Relaxed crystal structures

RuNbO5 (P4/nmm), relaxed in r2SCAN+rVV10:
{"group": "P4/nmm", "origin": 2, "cell": {"a": 6.9, "c": 3.984}, "sites": [["Ru", "2a", 0.75, 0.25, 0], ["Nb", "2c", 0.25, 0.25, 0.3007], ["O", "2c", 0.25, 0.25, 0.7594], ["O", "8i", 0.25, 0.5369, 0.2571]]}

RuNbO5 (Cc), relaxed in r2SCAN+rVV10:
{"group": "Cc", "cell": {"a": 12.686, "b": 4.753, "c": 5.364, "beta": 103.4}, "sites": [["Ru", "4a", 0.143, 0.2528, 0.26], ["Nb", "4a", 0.8645, 0.2378, 0.2137], ["O", "4a", 0.0018, 0.0943, 0.2191], ["O", "4a", 0.1071, 0.5561, 0.4544], ["O", "4a", 0.8931, 0.5665, 0.0158], ["O", "4a", 0.2931, 0.4178, 0.3426], ["O", "4a", 0.7008, 0.4292, 0.1053]]}

RuNbO5 (P-1), relaxed in r2SCAN+rVV10:
{"group": "P-1", "cell": {"a": 6.728, "b": 4.789, "c": 5.387, "alpha": 90.52, "beta": 102.41, "gamma": 109.81}, "sites": [["Ru", "2i", 0.2979, 0.4027, 0.2797], ["Nb", "2i", 0.7352, 0.1072, 0.2281], ["O", "2i", 0.0177, 0.1111, 0.2494], ["O", "2i", 0.216, 0.6698, 0.4694], ["O", "2i", 0.7838, 0.4524, 0.0219], ["O", "2i", 0.5924, 0.7164, 0.3668], ["O", "2i", 0.4109, 0.1364, 0.1276]]}

RuNbO5 (P21/c), relaxed in r2SCAN+rVV10:
{"group": "P2_1/c", "cell": {"a": 12.601, "b": 4.759, "c": 5.388, "beta": 103.51}, "sites": [["Ru", "4e", 0.8956, 0.0087, 0.2793], ["Nb", "4e", 0.615, 0.9846, 0.2368], ["O", "4e", 0.7568, 0.8446, 0.2402], ["O", "4e", 0.8591, 0.3084, 0.472], ["O", "4e", 0.6467, 0.3119, 0.0312], ["O", "4e", 0.048, 0.1748, 0.3717], ["O", "4e", 0.456, 0.1721, 0.1352]]}

RuNbO5 (P2/c), relaxed in r2SCAN+rVV10:
{"group": "P2/c", "cell": {"a": 12.568, "b": 4.773, "c": 5.364, "beta": 104.11}, "sites": [["Ru", "4g", 0.1367, 0.2545, 0.2936], ["Nb", "4g", 0.3587, 0.7403, 0.2565], ["O", "2e", 0, 0.0836, 0.25], ["O", "2f", 0.5, 0.5958, 0.25], ["O", "4g", 0.1006, 0.5592, 0.4792], ["O", "4g", 0.3908, 0.0691, 0.0566], ["O", "4g", 0.2907, 0.4192, 0.3785], ["O", "4g", 0.1982, 0.9251, 0.1389]]}

RuNbO5 (P-1), relaxed in r2SCAN+rVV10:
{"group": "P-1", "cell": {"a": 6.684, "b": 9.554, "c": 5.398, "alpha": 89.93, "beta": 103.36, "gamma": 110.78}, "sites": [["Ru", "2i", 0.2772, 0.949, 0.2763], ["Ru", "2i", 0.7126, 0.8132, 0.2236], ["Nb", "2i", 0.2886, 0.4425, 0.2551], ["Nb", "2i", 0.7337, 0.3001, 0.2473], ["O", "2i", -0.0042, 0.8013, 0.2496], ["O", "2i", 0.2064, 0.0827, 0.4611], ["O", "2i", 0.7942, 0.9828, 0.0393], ["O", "2i", 0.4103, 0.3057, 0.124], ["O", "2i", 0.5918, 0.104, 0.3719], ["O", "2i", 0.0089, 0.2903, 0.2494], ["O", "2i", 0.2101, 0.584, 0.4623], ["O", "2i", 0.7881, 0.4769, 0.0398], ["O", "2i", 0.4049, 0.8185, 0.1362], ["O", "2i", 0.5922, 0.6145, 0.3668]]}

RuNbO5 (P21/c), relaxed in r2SCAN+rVV10:
{"group": "P2_1/c", "cell": {"a": 25.109, "b": 4.771, "c": 5.37, "beta": 104.06}, "sites": [["Ru", "4e", 0.0525, 0.509, 0.2234], ["Ru", "4e", 0.1896, 0.5046, 0.3067], ["Nb", "4e", 0.3007, 0.9903, 0.269], ["Nb", "4e", 0.4422, 0.9849, 0.257], ["O", "4e", 0.0241, 0.173, 0.3727], ["O", "4e", 0.0715, 0.8118, 0.0374], ["O", "4e", 0.1212, 0.3364, 0.2634], ["O", "4e", 0.1716, 0.8095, 0.4923], ["O", "4e", 0.2203, 0.1752, 0.1516], ["O", "4e", 0.2667, 0.6693, 0.3914], ["O", "4e", 0.3168, 0.3184, 0.0683], ["O", "4e", 0.3713, 0.8433, 0.2626], ["O", "4e", 0.427, 0.3154, 0.4616], ["O", "4e", 0.4777, 0.6705, 0.1348]]}

RuNbO5 (P21/c), relaxed in r2SCAN+rVV10:
{"group": "P2_1/c", "cell": {"a": 12.828, "b": 4.812, "c": 5.337, "beta": 102.81}, "sites": [["Ru", "2a", 0, 0, 0], ["Ru", "2d", 0.5, 0, 0.5], ["Nb", "4e", 0.7188, 0.9908, 0.9353], ["O", "4e", 0.9666, 0.2941, 0.1968], ["O", "4e", 0.8518, 0.8606, 0.9444], ["O", "4e", 0.7396, 0.3224, 0.7464], ["O", "4e", 0.6431, 0.6727, 0.0734], ["O", "4e", 0.5507, 0.1784, 0.8312]]}

NbSbO5 (P-1), no spin, relaxed in r2SCAN+rVV10:
{"group": "P-1", "cell": {"a": 6.869, "b": 4.812, "c": 5.462, "alpha": 90.48, "beta": 103.06, "gamma": 110.39}, "sites": [["Sb", "2i", 0.2947, 0.3933, 0.2782], ["Nb", "2i", 0.741, 0.1304, 0.2234], ["O", "2i", 0.0094, 0.0996, 0.2531], ["O", "2i", 0.2183, 0.6762, 0.4643], ["O", "2i", 0.7926, 0.4652, 0.0415], ["O", "2i", 0.5928, 0.7182, 0.3751], ["O", "2i", 0.407, 0.1317, 0.1201]]}

NbSbO5 (P21/c), no spin, relaxed in r2SCAN+rVV10:
{"group": "P2_1/c", "cell": {"a": 25.456, "b": 4.822, "c": 5.478, "beta": 104.66}, "sites": [["Sb", "4e", 0.0555, 0.5106, 0.2239], ["Sb", "4e", 0.193, 0.5055, 0.2908], ["Nb", "4e", 0.3045, 0.9911, 0.2647], ["Nb", "4e", 0.4439, 0.9885, 0.2523], ["O", "4e", 0.0236, 0.1708, 0.3785], ["O", "4e", 0.0735, 0.8336, 0.0533], ["O", "4e", 0.124, 0.3277, 0.2567], ["O", "4e", 0.1761, 0.831, 0.4627], ["O", "4e", 0.226, 0.1745, 0.137], ["O", "4e", 0.2715, 0.6688, 0.3841], ["O", "4e", 0.3206, 0.3123, 0.0523], ["O", "4e", 0.3739, 0.8461, 0.2549], ["O", "4e", 0.4286, 0.3099, 0.4654], ["O", "4e", 0.4779, 0.6748, 0.1307]]}

RuNbO5 (C2), relaxed in r2SCAN+rVV10:
{"group": "C2", "cell": {"a": 12.479, "b": 4.791, "c": 5.416, "beta": 104.31}, "sites": [["Ru", "4c", 0.1439, 0.255, 0.0236], ["Nb", "4c", 0.1376, 0.7536, 0.5088], ["O", "2a", 0, 0.1211, 0], ["O", "2b", 0, 0.9239, 0.5], ["O", "4c", 0.1047, 0.5693, 0.205], ["O", "4c", 0.1084, 0.4364, 0.7159], ["O", "4c", 0.2948, 0.4259, 0.1156], ["O", "4c", 0.2978, 0.5865, 0.6216]]}

RuNbO5 (P-1), relaxed in HSE06+D3:
{"group": "P-1", "cell": {"a": 6.671, "b": 4.768, "c": 5.366, "alpha": 90.66, "beta": 102.45, "gamma": 109.72}, "sites": [["Ru", "2i", 0.2977, 0.4046, 0.2784], ["Nb", "2i", 0.7339, 0.1043, 0.2294], ["O", "2i", 0.0167, 0.1137, 0.2488], ["O", "2i", 0.2172, 0.6703, 0.4721], ["O", "2i", 0.7833, 0.4518, 0.019], ["O", "2i", 0.5927, 0.7166, 0.3685], ["O", "2i", 0.4108, 0.138, 0.1259]]}

RuNbO5 (P21/c), relaxed in HSE06+D3:
{"group": "P2_1/c", "cell": {"a": 24.939, "b": 4.748, "c": 5.35, "beta": 104.11}, "sites": [["Ru", "4e", 0.0524, 0.5086, 0.2229], ["Ru", "4e", 0.1905, 0.5062, 0.309], ["Nb", "4e", 0.301, 0.9921, 0.2693], ["Nb", "4e", 0.4424, 0.9859, 0.2569], ["O", "4e", 0.0239, 0.1744, 0.3738], ["O", "4e", 0.071, 0.8119, 0.0327], ["O", "4e", 0.1214, 0.344, 0.2616], ["O", "4e", 0.1727, 0.8086, 0.4947], ["O", "4e", 0.221, 0.1764, 0.1502], ["O", "4e", 0.2672, 0.6696, 0.3915], ["O", "4e", 0.3175, 0.3178, 0.0666], ["O", "4e", 0.3714, 0.8455, 0.2616], ["O", "4e", 0.4273, 0.3147, 0.4636], ["O", "4e", 0.4776, 0.6716, 0.1336]]}

RuNbO5 (P-1), relaxed in HSE06+D3:
{"group": "P-1", "cell": {"a": 4.78, "b": 7.462, "c": 9.083, "alpha": 90.37, "beta": 90.29, "gamma": 108.3}, "sites": [["Ru", "2i", 0.1064, 0.2158, 0.4947], ["Ru", "2i", 0.2936, 0.5862, 0.7378], ["Nb", "2i", 0.1057, 0.2371, 0.0076], ["Nb", "2i", 0.4704, 0.9621, 0.2465], ["O", "2i", 0.0057, 0.3865, 0.382], ["O", "2i", 0.0555, 0.4105, 0.8742], ["O", "2i", 0.169, 0.0034, 0.607], ["O", "2i", 0.1777, 0.995, 0.1072], ["O", "2i", 0.2136, 0.8052, 0.3726], ["O", "2i", 0.2307, 0.7988, 0.8543], ["O", "2i", 0.3474, 0.3993, 0.6194], ["O", "2i", 0.3809, 0.3899, 0.1341], ["O", "2i", 0.4017, 0.1929, 0.8708], ["O", "2i", 0.4296, 0.2026, 0.367]]}
